Relaxed crystal structures

Hg2SnSiP4 (I-4), relaxed in HSE06:
{"group": "I-4", "cell": {"a": 5.772, "c": 11.113}, "sites": [["Hg", "2a", 0, 0, 0], ["Hg", "2c", 0, 0.5, 0.25], ["Sn", "2b", 0, 0, 0.5], ["Si", "2d", 0, 0.5, 0.75], ["P", "8g", 0.2248, 0.2705, 0.6336]]}

Cu2ZnSiTe4 (I-42m), relaxed in HSE06:
{"group": "I-42m", "cell": {"a": 5.995, "c": 11.968}, "sites": [["Cu", "4d", 0, 0.5, 0.25], ["Zn", "2a", 0, 0, 0], ["Si", "2b", 0, 0, 0.5], ["Te", "8i", 0.2394, 0.2394, 0.3722]]}

Cu2MgSiSe2S2 (C2), relaxed in HSE06:
{"group": "C2", "cell": {"a": 11.935, "b": 5.548, "c": 5.558, "beta": 116.96}, "sites": [["Cu", "4c", 0.25, 0, 0.2768], ["Mg", "2a", 0, 0.5113, 0], ["Si", "2b", 0, 0.9855, 0.5], ["Se", "4c", 0.1285, 0.2211, 0.8547], ["S", "4c", 0.1215, 0.77, 0.3968]]}

ZnSiAs2 (I-42d), relaxed in HSE06:
{"group": "I-42d", "cell": {"a": 5.631, "c": 10.928}, "sites": [["Zn", "4a", 0, 0, 0], ["Si", "4b", 0, 0, 0.5], ["As", "8d", 0.2656, 0.25, 0.125]]}

Ga2SiS (P-4m2), relaxed in HSE06:
{"group": "P-4m2", "cell": {"a": 4.038, "c": 5.357}, "sites": [["Ga", "2g", 0, 0.5, 0.232], ["Si", "1a", 0, 0, 0], ["S", "1c", 0.5, 0.5, 0.5]]}

Cu2MgSiSe2S2 (Pmn21), relaxed in HSE06:
{"group": "Pmn2_1", "cell": {"a": 7.74, "b": 6.657, "c": 6.38}, "sites": [["Cu", "4b", 0.2528, 0.3385, 0], ["Mg", "2a", 0, 0.8329, 0.9625], ["Si", "2a", 0, 0.1834, 0.4727], ["Se", "2a", 0, 0.1942, 0.8296], ["Se", "2a", 0, 0.8562, 0.3691], ["S", "4b", 0.225, 0.3385, 0.3599]]}
